Relaxed point defects in HfTh4Ge3 (I4/mcm)

Each is one defect in a periodic cell, named by the atoms that it adds and removes. Nearby atoms may have rearranged, and its site needn't be the most stable one. Unless it was free, the lattice is the bulk crystal's, which may come from another functional.

One Th vacancy (Ge18Hf6Th23), relaxed in PBEsol:
47
Lattice="0 11.6099 0 5.805 -5.805 8.5518 23.2199 0 17.1036" pbc="T T T"
Th 2.547 1.094 2.753
Th 3.267 6.843 2.866
Ge 5.806 5.826 4.323
Ge 7.585 9.951 5.633
Ge 4.045 1.74 5.68
Th 6.797 3.25 5.732
Th 4.908 8.395 5.89
Hf 5.778 0.042 7.11
Ge 5.842 5.791 7.168
Th 8.781 -1.321 8.552
Ge 7.592 1.627 8.552
Th 10.626 2.528 8.552
Th 8.377 4.711 8.552
Ge 9.891 7.46 8.552
Ge 11.534 -0.057 9.942
Hf 11.631 5.798 9.979
Th 14.166 -1.004 11.399
Th 12.58 2.529 11.426
Ge 9.858 4.113 11.445
Th 14.868 4.807 11.359
Ge 13.395 7.55 11.4
Th 10.628 -2.544 11.469
Hf 11.611 -5.763 12.821
Hf 17.416 0.042 12.835
Ge 15.663 -1.692 14.21
Th 16.433 3.261 14.186
Th 14.877 6.843 14.238
Th 18.385 8.334 14.229
Ge 19.2 1.745 14.256
Th 14.157 1.094 14.351
Hf 17.436 -0.007 15.676
Ge 17.339 5.747 15.714
Ge 19.163 -1.731 17.104
Th 20.667 0.989 17.104
Th 18.423 3.212 17.104
Ge 21.458 4.13 17.104
Th 19.888 6.827 17.104
Th 22.243 9.03 17.104
Ge 23.257 -0.014 18.488
Hf 23.193 5.847 18.545
Th 22.323 2.59 19.766
Th 24.212 -2.555 19.923
Ge 21.46 -4.065 19.976
Ge 25 4.146 20.022
Ge 23.221 0.021 21.333
Th 25.776 -1.004 22.809
Th 26.478 4.807 22.848

One Hf vacancy (Ge18Hf5Th24), relaxed in PBEsol:
47
Lattice="0 11.6099 0 5.805 -5.805 8.5518 23.2199 0 17.1036" pbc="T T T"
Th 3.282 6.817 2.843
Th 2.566 0.992 2.86
Hf 5.805 0 4.325
Th 6.814 3.258 5.701
Th 4.796 8.351 5.701
Ge 4.104 1.701 5.761
Ge 7.506 9.909 5.761
Ge 5.805 5.805 7.134
Hf 5.805 0 7.334
Ge 7.565 1.76 8.517
Th 10.618 2.566 8.542
Th 8.371 4.813 8.542
Ge 9.879 7.536 8.546
Th 6.817 -3.282 8.559
Th 9.087 -1.012 8.559
Ge 11.61 0 9.977
Hf 11.61 5.805 9.977
Th 10.618 -2.566 11.412
Th 14.133 -1.012 11.395
Th 12.602 2.566 11.412
Ge 9.879 4.074 11.409
Th 14.849 4.813 11.412
Ge 13.341 7.536 11.409
Ge 11.61 0 12.82
Ge 15.714 -1.701 14.193
Ge 19.116 1.701 14.193
Th 14.156 1.009 14.253
Th 16.406 3.258 14.253
Th 14.868 6.814 14.253
Th 18.424 8.351 14.253
Hf 17.415 0 15.629
Ge 17.415 5.805 15.686
Ge 19.146 -1.731 17.097
Th 20.654 0.992 17.094
Th 18.407 3.239 17.094
Ge 21.46 4.045 17.069
Th 19.938 6.817 17.111
Th 22.207 9.087 17.111
Ge 23.22 0 18.529
Th 24.232 -2.523 19.947
Th 22.207 2.523 19.947
Ge 21.46 -4.045 19.989
Ge 24.98 4.045 19.989
Hf 23.22 5.805 21.172
Ge 23.22 0 21.372
Th 25.766 -1.009 22.805
Th 26.478 4.796 22.805

One Ge vacancy (Ge17Hf6Th24), relaxed in PBEsol:
47
Lattice="0 11.6099 0 5.805 -5.805 8.5518 23.2199 0 17.1036" pbc="T T T"
Th 2.567 0.977 2.785
Th 3.263 6.822 2.9
Hf 5.805 0 4.276
Ge 5.805 5.805 4.338
Ge 4.065 1.74 5.701
Ge 7.545 9.87 5.701
Th 6.805 3.257 5.808
Th 4.805 8.353 5.808
Hf 5.805 0 7.126
Ge 5.805 5.805 7.265
Th 9.068 -1.017 8.502
Th 10.593 2.542 8.502
Th 6.782 -3.237 8.618
Ge 7.551 1.72 8.563
Th 8.372 4.828 8.618
Ge 9.889 7.551 8.563
Ge 11.61 0 9.977
Hf 11.61 5.805 9.977
Th 14.847 4.828 11.336
Ge 9.889 4.059 11.391
Ge 13.33 7.551 11.391
Th 10.593 -2.542 11.452
Th 14.152 -1.017 11.452
Th 12.627 2.542 11.452
Hf 17.415 0 12.828
Th 16.415 3.257 14.146
Th 14.867 6.805 14.146
Th 18.415 8.353 14.146
Ge 15.675 -1.74 14.253
Ge 19.155 1.74 14.253
Th 14.158 1 14.36
Ge 17.415 5.805 15.616
Hf 17.415 0 15.678
Ge 19.135 -1.746 17.115
Th 18.432 3.263 17.054
Ge 21.474 4.085 17.115
Th 19.957 6.822 17.054
Th 20.652 0.977 17.17
Th 22.243 9.042 17.17
Hf 23.22 5.805 18.529
Ge 21.474 -4.085 19.943
Th 24.197 -2.567 19.888
Th 22.243 2.567 19.888
Ge 24.966 4.085 19.943
Ge 23.22 0 21.241
Th 25.768 -1 22.698
Th 26.477 4.805 22.912
